Relaxed structures: F-43m ZnS(100) on I4/mmm Sr4P2O(001)

8 cells of ZnS(100) on 5 of Sr4P2O(001), with [001] along [2-10]; the film is strained by −0.2% and −0.2% in the plane and +0.2% along its normal. The learned potential PET-MAD placed the film on the substrate, for up to three pairs of terminations. DFT then relaxed up to 6 Å on each side of the interface, with the rest of the substrate held and the rest of the film rigid, and the same atoms of each slab alone.

The interface (15 O, 30 P, 56 S, 60 Sr and 56 Zn atoms), relaxed in r2SCAN+rVV10:
217
Lattice="4.796 9.592 0 -9.592 4.796 0 0 0 53.76" pbc="T T F"
Sr 0.003 0.01 6.617
Sr -4.793 4.806 6.617
Sr 0.003 4.806 6.617
Sr -4.793 9.601 6.617
Sr 0.003 9.601 6.617
P -2.405 2.393 7.183
P -7.2 7.189 7.183
P -2.404 7.189 7.183
P 2.391 7.189 7.183
P -2.405 11.985 7.183
O -4.797 4.795 9.21
O -0.001 4.795 9.21
O -4.797 9.591 9.21
O -0.001 9.591 9.21
O 4.795 9.591 9.21
Sr -0.003 2.398 9.33
Sr -7.195 4.796 9.326
Sr -2.399 4.796 9.326
Sr 2.397 4.796 9.326
Sr -4.799 7.194 9.33
Sr -0.003 7.194 9.33
Sr -2.399 9.592 9.326
Sr 2.397 9.592 9.326
Sr -4.799 11.99 9.33
Sr -0.003 11.99 9.33
P -2.398 2.398 11.537
P -7.194 7.194 11.537
P -2.398 7.194 11.537
P 2.398 7.194 11.537
P -2.398 11.99 11.537
Sr 0 0 12.174
Sr -4.796 4.796 12.174
Sr 0 4.796 12.174
Sr -4.796 9.592 12.174
Sr 0 9.592 12.174
Sr -2.398 2.398 14.565
Sr -7.194 7.194 14.565
Sr -2.398 7.194 14.565
Sr 2.398 7.194 14.565
Sr -2.398 11.99 14.565
P 0 0 15.201
P -4.796 4.796 15.201
P 0 4.796 15.201
P -4.796 9.592 15.201
P 0 9.592 15.201
Sr -4.796 2.398 17.356
O -2.398 2.398 17.356
Sr 0 2.398 17.356
Sr -7.194 4.796 17.356
Sr -2.398 4.796 17.356
Sr 2.398 4.796 17.356
O -7.194 7.194 17.356
Sr -4.796 7.194 17.356
O -2.398 7.194 17.356
Sr 0 7.194 17.356
O 2.398 7.194 17.356
Sr -2.398 9.592 17.356
Sr 2.398 9.592 17.356
Sr -4.796 11.99 17.356
O -2.398 11.99 17.356
P 0 0 19.511
P -4.796 4.796 19.511
P 0 4.796 19.511
P -4.796 9.592 19.511
P 0 9.592 19.511
Sr -2.398 2.398 20.147
Sr -7.194 7.194 20.147
Sr -2.398 7.194 20.147
Sr 2.398 7.194 20.147
Sr -2.398 11.99 20.147
Sr 0 0 22.539
Sr -4.796 4.796 22.539
Sr 0 4.796 22.539
Sr -4.796 9.592 22.539
Sr 0 9.592 22.539
P -2.398 2.398 23.175
P -7.194 7.194 23.175
P -2.398 7.194 23.175
P 2.398 7.194 23.175
P -2.398 11.99 23.175
O -4.785 9.624 24.985
O -4.783 14.321 25.147
Sr 0.037 2.341 25.157
Sr -7.162 4.784 25.209
O -4.759 4.83 25.202
Sr -4.832 7.249 25.22
O 0.014 4.754 25.343
Sr -4.81 11.961 25.303
Sr -4.743 2.42 25.364
Sr -2.385 4.801 25.36
Sr 0.012 7.161 25.363
Sr -7.158 9.538 25.435
Sr -2.416 9.599 25.361
Sr 2.42 9.555 25.361
O 0.003 9.588 25.452
P -7.298 7.052 27.236
P -2.264 2.291 27.423
P -2.449 7.219 27.42
P 2.338 7.176 27.526
P -2.239 12.04 27.475
Sr 0.06 4.153 28.169
Sr -4.907 5.551 28.211
Sr 0.012 9.591 28.24
Sr -9.129 4.878 28.294
Sr -4.63 10.532 29.092
Zn -2.997 7.774 29.541
Zn -1.907 1.822 29.613
Zn 1.503 6.63 29.592
Zn -1.51 12.609 29.59
S -5.184 7.752 30.522
S 0.256 1.977 30.59
S -4.442 4.003 30.607
S -0.462 5.713 30.584
S -1.778 9.289 30.709
S 1.56 10.048 30.799
S -3.393 12.71 30.839
S 3.14 6.567 31.107
Zn -0.094 3.836 31.986
Zn -4.845 5.923 31.968
Zn -3.732 2.333 32.102
Zn -8.594 5.053 32.077
Zn -1.21 7.397 32.05
Zn -5.981 9.366 32.148
Zn 2.398 8.438 32.237
Zn -2.566 10.929 32.185
S -1.897 3.1 33.349
S -3.036 6.614 33.331
S 1.713 4.174 33.418
S -6.676 5.484 33.355
S 0.531 7.852 33.495
S 4.149 9.119 33.537
S -4.271 10.173 33.52
S -0.723 11.457 33.484
Zn -1.301 1.349 34.783
Zn -6.091 3.705 34.77
Zn -2.472 4.858 34.758
Zn 1.143 6.006 34.767
Zn -7.263 7.214 34.79
Zn -3.631 8.352 34.781
Zn -0.082 9.654 34.803
Zn -4.868 12.035 34.788
S 0.525 1.853 36.124
S -4.271 4.251 36.124
S -0.674 5.45 36.124
S 2.923 6.649 36.124
S -5.47 7.848 36.124
S -1.873 9.047 36.124
S 1.724 10.246 36.124
S -3.072 12.644 36.124
Zn -3.671 2.452 37.47
Zn -0.074 3.651 37.47
Zn -8.467 4.85 37.47
Zn -4.87 6.049 37.47
Zn -1.273 7.248 37.47
Zn 2.324 8.447 37.47
Zn -6.069 9.646 37.47
Zn -2.472 10.845 37.47
S -1.873 3.052 38.816
S 1.724 4.251 38.816
S -6.669 5.45 38.816
S -3.072 6.649 38.816
S 0.525 7.848 38.816
S 4.122 9.047 38.816
S -4.271 10.246 38.816
S -0.674 11.445 38.816
Zn -1.273 1.253 40.163
Zn -6.069 3.651 40.163
Zn -2.472 4.85 40.163
Zn 1.125 6.049 40.163
Zn -7.268 7.248 40.163
Zn -3.671 8.447 40.163
Zn -0.074 9.646 40.163
Zn -4.87 12.044 40.163
S 0.525 1.853 41.508
S -4.271 4.251 41.508
S -0.674 5.45 41.508
S 2.923 6.649 41.508
S -5.47 7.848 41.508
S -1.873 9.047 41.508
S 1.724 10.246 41.508
S -3.072 12.644 41.508
Zn -0.074 3.651 42.834
Zn -4.87 6.049 42.834
Zn 2.324 8.447 42.834
Zn -2.472 10.845 42.834
Zn -3.67 2.453 42.855
Zn -8.466 4.851 42.855
Zn -1.272 7.249 42.855
Zn -6.068 9.647 42.855
S -1.857 3.056 44.196
S 1.71 4.244 44.195
S -6.653 5.454 44.196
S -3.086 6.642 44.195
S 0.541 7.852 44.196
S 4.108 9.04 44.195
S -4.255 10.25 44.196
S -0.688 11.438 44.195
Zn -1.272 1.251 45.55
Zn -6.068 3.649 45.55
Zn 1.126 6.047 45.55
Zn -3.67 8.445 45.55
Zn -2.472 4.849 45.551
Zn -7.268 7.247 45.551
Zn -0.074 9.645 45.551
Zn -4.87 12.043 45.551
S 0.591 1.651 46.94
S -4.205 4.049 46.94
S -0.741 5.652 46.94
S 2.989 6.447 46.94
S -5.537 8.05 46.94
S -1.807 8.845 46.94
S 1.657 10.448 46.94
S -3.139 12.846 46.94
Zn -0.075 3.652 47.138
Zn -4.872 6.05 47.138
Zn 2.323 8.448 47.138
Zn -2.474 10.846 47.138

The strained slab of F-43m ZnS(100) alone (56 S and 56 Zn atoms), relaxed in r2SCAN+rVV10:
112
Lattice="4.796 9.592 0 -9.592 4.796 0 0 0 30.24" pbc="T T F"
Zn -1.189 1.225 6.794
Zn -5.984 3.622 6.795
Zn 1.21 6.02 6.794
Zn -3.588 8.421 6.798
S 0.811 1.89 6.994
S -3.984 4.29 6.994
S -0.79 5.352 6.998
S 3.21 6.688 6.994
S -5.588 7.752 7
S -1.587 9.083 6.993
S 1.607 10.149 6.997
S -3.188 12.546 6.998
Zn -3.587 2.424 8.384
Zn 0.012 3.621 8.387
Zn -8.384 4.821 8.385
Zn -4.785 6.02 8.387
Zn -1.19 7.219 8.384
Zn 2.409 8.418 8.386
Zn -5.986 9.619 8.386
Zn -2.385 10.815 8.386
S -1.783 3.007 9.744
S 1.805 4.235 9.746
S -6.579 5.405 9.744
S -2.991 6.633 9.745
S 0.615 7.803 9.744
S 4.202 9.031 9.745
S -4.18 10.202 9.745
S -0.593 11.429 9.746
Zn -1.185 1.225 11.1
Zn -5.981 3.623 11.1
Zn -2.383 4.821 11.079
Zn 1.213 6.022 11.1
Zn -7.179 7.218 11.079
Zn -3.583 8.419 11.1
Zn 0.015 9.617 11.079
Zn -4.781 12.015 11.079
S 0.614 1.823 12.432
S -4.182 4.221 12.432
S -0.585 5.42 12.432
S 3.012 6.619 12.432
S -5.38 7.818 12.432
S -1.784 9.017 12.432
S 1.813 10.216 12.432
S -2.983 12.614 12.432
Zn -3.582 2.423 13.778
Zn 0.015 3.622 13.778
Zn -8.378 4.821 13.778
Zn -4.781 6.02 13.778
Zn -1.184 7.219 13.778
Zn 2.413 8.418 13.778
Zn -5.98 9.617 13.778
Zn -2.383 10.816 13.778
S -1.784 3.022 15.124
S 1.813 4.221 15.124
S -6.58 5.42 15.124
S -2.983 6.619 15.124
S 0.614 7.818 15.124
S 4.211 9.017 15.124
S -4.182 10.216 15.124
S -0.585 11.415 15.124
Zn -1.184 1.224 16.47
Zn -5.98 3.622 16.47
Zn -2.383 4.821 16.47
Zn 1.214 6.02 16.47
Zn -7.179 7.219 16.47
Zn -3.582 8.418 16.47
Zn 0.015 9.617 16.47
Zn -4.781 12.015 16.47
S 0.614 1.823 17.816
S -4.182 4.221 17.816
S -0.585 5.42 17.816
S 3.012 6.619 17.816
S -5.38 7.818 17.816
S -1.784 9.017 17.816
S 1.813 10.216 17.816
S -2.983 12.614 17.816
Zn 0.016 3.622 19.141
Zn -4.78 6.02 19.141
Zn 2.413 8.418 19.141
Zn -2.382 10.816 19.141
Zn -3.581 2.423 19.163
Zn -8.377 4.821 19.163
Zn -1.183 7.219 19.163
Zn -5.979 9.617 19.163
S -1.768 3.027 20.504
S 1.799 4.215 20.503
S -6.564 5.425 20.504
S -2.997 6.613 20.503
S 0.63 7.823 20.504
S 4.197 9.011 20.503
S -4.166 10.221 20.504
S -0.599 11.409 20.503
Zn -1.183 1.221 21.858
Zn -5.979 3.619 21.858
Zn -2.383 4.819 21.859
Zn 1.215 6.017 21.858
Zn -7.179 7.217 21.859
Zn -3.581 8.415 21.858
Zn 0.015 9.615 21.859
Zn -4.781 12.013 21.859
S 0.68 1.622 23.248
S -4.116 4.02 23.248
S -0.652 5.622 23.248
S 3.078 6.418 23.248
S -5.448 8.02 23.248
S -1.718 8.816 23.248
S 1.746 10.418 23.248
S -3.05 12.816 23.248
Zn 0.014 3.622 23.446
Zn -4.782 6.021 23.446
Zn 2.412 8.418 23.446
Zn -2.384 10.816 23.446

The interface (15 O, 30 P, 56 S, 60 Sr and 56 Zn atoms), relaxed in r2SCAN+rVV10:
217
Lattice="4.796 9.592 0 -9.592 4.796 0 0 0 57.6" pbc="T T F"
Sr 0.003 0.01 7.04
Sr -4.793 4.806 7.04
Sr 0.003 4.806 7.04
Sr -4.793 9.601 7.04
Sr 0.003 9.601 7.04
P -2.405 2.393 7.606
P -7.2 7.189 7.606
P -2.404 7.189 7.606
P 2.391 7.189 7.606
P -2.405 11.985 7.606
O -4.797 4.795 9.632
O -0.001 4.795 9.632
O -4.797 9.591 9.632
O -0.001 9.591 9.632
O 4.795 9.591 9.632
Sr -7.195 4.796 9.749
Sr -2.399 4.796 9.749
Sr 2.397 4.796 9.749
Sr -2.399 9.592 9.749
Sr 2.397 9.592 9.749
Sr -0.003 2.398 9.752
Sr -4.799 7.194 9.752
Sr -0.003 7.194 9.752
Sr -4.799 11.99 9.752
Sr -0.003 11.99 9.752
P -2.398 2.398 11.96
P -7.194 7.194 11.96
P -2.398 7.194 11.96
P 2.398 7.194 11.96
P -2.398 11.99 11.96
Sr 0 0 12.596
Sr -4.796 4.796 12.596
Sr 0 4.796 12.596
Sr -4.796 9.592 12.596
Sr 0 9.592 12.596
Sr -2.398 2.398 14.988
Sr -7.194 7.194 14.988
Sr -2.398 7.194 14.988
Sr 2.398 7.194 14.988
Sr -2.398 11.99 14.988
P 0 0 15.624
P -4.796 4.796 15.624
P 0 4.796 15.624
P -4.796 9.592 15.624
P 0 9.592 15.624
Sr -4.796 2.398 17.779
O -2.398 2.398 17.779
Sr 0 2.398 17.779
Sr -7.194 4.796 17.779
Sr -2.398 4.796 17.779
Sr 2.398 4.796 17.779
O -7.194 7.194 17.779
Sr -4.796 7.194 17.779
O -2.398 7.194 17.779
Sr 0 7.194 17.779
O 2.398 7.194 17.779
Sr -2.398 9.592 17.779
Sr 2.398 9.592 17.779
Sr -4.796 11.99 17.779
O -2.398 11.99 17.779
P 0 0 19.934
P -4.796 4.796 19.934
P 0 4.796 19.934
P -4.796 9.592 19.934
P 0 9.592 19.934
Sr -2.398 2.398 20.57
Sr -7.194 7.194 20.57
Sr -2.398 7.194 20.57
Sr 2.398 7.194 20.57
Sr -2.398 11.99 20.57
Sr 0 0 22.962
Sr -4.796 4.796 22.962
Sr 0 4.796 22.962
Sr -4.796 9.592 22.962
Sr 0 9.592 22.962
P -2.398 2.398 23.598
P -7.194 7.194 23.598
P -2.398 7.194 23.598
P 2.398 7.194 23.598
P -2.398 11.99 23.598
O -9.588 4.799 25.496
O 0.032 9.589 25.557
Sr -7.219 4.78 25.702
O -4.82 4.795 25.744
Sr -2.421 4.816 25.722
Sr 2.428 9.62 25.721
Sr -0.004 2.384 25.824
Sr -4.827 7.192 25.785
Sr -2.353 9.566 25.789
Sr -4.796 12.002 25.769
Sr -0.012 11.977 25.752
Sr 0.035 7.22 25.855
O -4.781 9.591 25.94
O -0.01 4.805 25.973
Sr 2.396 4.803 25.954
P -2.48 2.477 27.862
P -7.271 7.032 27.917
P -2.443 7.149 27.893
P 2.512 7.393 27.94
P -2.369 11.965 27.863
Sr -4.967 4.775 28.535
Sr -0.314 4.78 28.575
Sr -4.525 9.595 28.553
Sr 0.472 9.714 28.795
Sr -4.613 14.273 28.828
S -7.135 3.919 31.111
S 2.539 10.611 31.129
S 0.349 6.066 31.255
S -5.029 8.465 31.284
Zn -1.901 11.953 32.634
Zn -2.753 2.558 32.658
Zn 0.617 4.573 32.843
Zn -7.596 5.27 32.796
Zn -4.258 7.092 32.801
Zn -0.389 7.426 32.804
Zn 2.969 9.255 32.819
Zn -5.265 9.977 32.855
S -4.725 2.466 33.941
S -1.149 3.621 34.007
S -2.325 7.264 34.039
S -3.494 10.911 34.011
S -9.504 4.869 34.085
S -5.887 6.089 34.121
S 1.242 8.437 34.118
S -7.124 9.666 34.188
Zn -0.518 1.872 35.434
Zn -5.271 4.236 35.394
Zn -1.765 5.422 35.395
Zn -2.879 9.108 35.397
Zn 0.629 10.293 35.394
Zn -4.119 12.662 35.437
Zn 1.876 6.684 35.505
Zn -6.52 7.849 35.498
S -2.344 1.273 36.755
S -7.092 3.668 36.759
S -3.523 4.859 36.781
S 0.033 6.052 36.77
S -8.332 7.26 36.801
S -4.679 8.481 36.769
S -1.12 9.673 36.781
S -5.901 12.07 36.801
Zn -2.921 3.07 38.124
Zn 0.676 4.269 38.124
Zn -7.717 5.468 38.124
Zn -4.12 6.667 38.124
Zn -0.523 7.866 38.124
Zn 3.074 9.065 38.124
Zn -5.319 10.264 38.124
Zn -1.722 11.463 38.124
S -4.719 2.471 39.47
S -1.122 3.67 39.47
S -9.515 4.869 39.47
S -5.918 6.068 39.47
S -2.321 7.267 39.47
S 1.276 8.466 39.47
S -7.117 9.665 39.47
S -3.52 10.864 39.47
Zn -0.523 1.871 40.816
Zn -5.319 4.269 40.816
Zn -1.722 5.468 40.816
Zn 1.875 6.667 40.816
Zn -6.518 7.866 40.816
Zn -2.921 9.065 40.816
Zn 0.676 10.264 40.816
Zn -4.12 12.662 40.816
S -2.321 1.272 42.162
S -7.117 3.67 42.162
S -3.52 4.869 42.162
S 0.077 6.068 42.162
S -8.316 7.267 42.162
S -4.719 8.466 42.162
S -1.122 9.665 42.162
S -5.918 12.063 42.162
Zn -2.921 3.07 43.508
Zn 0.676 4.269 43.508
Zn -7.717 5.468 43.508
Zn -4.12 6.667 43.508
Zn -0.523 7.866 43.508
Zn 3.074 9.065 43.508
Zn -5.319 10.264 43.508
Zn -1.722 11.463 43.508
S -4.719 2.47 44.838
S -9.515 4.868 44.838
S -2.321 7.266 44.838
S -7.117 9.664 44.838
S -1.122 3.669 44.866
S -5.918 6.067 44.866
S 1.276 8.465 44.866
S -3.52 10.863 44.866
Zn -0.516 1.845 46.197
Zn -5.312 4.243 46.197
Zn -1.731 5.491 46.194
Zn 1.882 6.641 46.197
Zn -6.527 7.889 46.194
Zn -2.914 9.039 46.197
Zn 0.667 10.287 46.194
Zn -4.129 12.685 46.194
S -2.324 1.273 47.552
S -7.12 3.671 47.552
S -3.52 4.867 47.552
S 0.074 6.068 47.552
S -8.316 7.265 47.552
S -4.722 8.466 47.552
S -1.122 9.663 47.552
S -5.918 12.061 47.552
Zn -2.496 3.211 48.823
Zn 0.246 4.126 48.813
Zn -7.292 5.609 48.823
Zn -4.55 6.524 48.813
Zn -0.098 8.007 48.823
Zn 2.644 8.922 48.813
Zn -4.894 10.405 48.823
Zn -2.152 11.32 48.813
S -1.117 3.663 50.429
S -5.913 6.061 50.429
S 1.281 8.459 50.429
S -3.515 10.857 50.429

The strained slab of F-43m ZnS(100) alone (56 S and 56 Zn atoms), relaxed in r2SCAN+rVV10:
112
Lattice="4.796 9.592 0 -9.592 4.796 0 0 0 33.6" pbc="T T F"
S -2.325 1.276 7.167
S -7.121 3.674 7.167
S 0.073 6.072 7.167
S -4.723 8.47 7.167
Zn -2.775 2.641 8.79
Zn 0.532 4.711 8.791
Zn -7.571 5.04 8.79
Zn -4.263 7.109 8.791
Zn -0.377 7.437 8.79
Zn 2.93 9.507 8.79
Zn -5.173 9.835 8.79
Zn -1.865 11.905 8.79
S -4.718 2.478 10.062
S -1.122 3.676 10.062
S -9.514 4.876 10.063
S -5.918 6.074 10.062
S -2.321 7.274 10.063
S 1.276 8.472 10.062
S -7.117 9.672 10.063
S -3.519 10.87 10.062
Zn -0.497 1.886 11.42
Zn -5.293 4.284 11.42
Zn -1.743 5.467 11.419
Zn 1.901 6.682 11.42
Zn -6.539 7.865 11.419
Zn -2.896 9.08 11.42
Zn 0.655 10.263 11.419
Zn -4.141 12.661 11.419
S -2.319 1.278 12.753
S -7.115 3.676 12.753
S -3.518 4.875 12.774
S 0.079 6.074 12.753
S -8.314 7.273 12.774
S -4.717 8.472 12.753
S -1.12 9.671 12.774
S -5.916 12.069 12.774
Zn -2.916 3.078 14.107
Zn 0.681 4.276 14.107
Zn -7.712 5.476 14.107
Zn -4.114 6.674 14.107
Zn -0.517 7.873 14.107
Zn 3.079 9.072 14.107
Zn -5.314 10.271 14.107
Zn -1.716 11.47 14.107
S -4.714 2.478 15.453
S -1.117 3.677 15.453
S -9.51 4.876 15.453
S -5.913 6.075 15.453
S -2.316 7.274 15.453
S 1.281 8.473 15.453
S -7.112 9.672 15.453
S -3.515 10.871 15.453
Zn -0.517 1.879 16.799
Zn -5.314 4.277 16.799
Zn -1.716 5.475 16.799
Zn 1.88 6.674 16.799
Zn -6.512 7.873 16.799
Zn -2.916 9.072 16.799
Zn 0.681 10.271 16.799
Zn -4.114 12.669 16.799
S -2.316 1.279 18.145
S -7.112 3.677 18.145
S -3.515 4.876 18.145
S 0.082 6.075 18.145
S -8.311 7.274 18.145
S -4.714 8.473 18.145
S -1.117 9.672 18.145
S -5.913 12.07 18.145
Zn -2.916 3.078 19.491
Zn 0.681 4.276 19.491
Zn -7.712 5.476 19.491
Zn -4.114 6.674 19.491
Zn -0.517 7.873 19.491
Zn 3.079 9.072 19.491
Zn -5.314 10.271 19.491
Zn -1.716 11.47 19.491
S -4.714 2.478 20.821
S -1.117 3.676 20.849
S -9.51 4.876 20.821
S -5.913 6.074 20.849
S -2.316 7.274 20.821
S 1.281 8.472 20.849
S -7.112 9.672 20.821
S -3.515 10.87 20.849
Zn -0.511 1.852 22.18
Zn -5.307 4.25 22.18
Zn -1.725 5.499 22.177
Zn 1.887 6.648 22.18
Zn -6.521 7.897 22.177
Zn -2.909 9.046 22.18
Zn 0.672 10.295 22.177
Zn -4.123 12.693 22.177
S -2.319 1.28 23.535
S -7.115 3.678 23.535
S -3.515 4.874 23.535
S 0.079 6.076 23.535
S -8.311 7.272 23.535
S -4.717 8.474 23.535
S -1.117 9.67 23.535
S -5.913 12.068 23.535
Zn -2.491 3.219 24.806
Zn 0.251 4.133 24.795
Zn -7.287 5.617 24.806
Zn -4.545 6.531 24.795
Zn -0.093 8.015 24.806
Zn 2.649 8.929 24.795
Zn -4.889 10.413 24.806
Zn -2.147 11.327 24.795
S -1.112 3.67 26.412
S -5.908 6.068 26.412
S 1.286 8.466 26.412
S -3.51 10.864 26.412
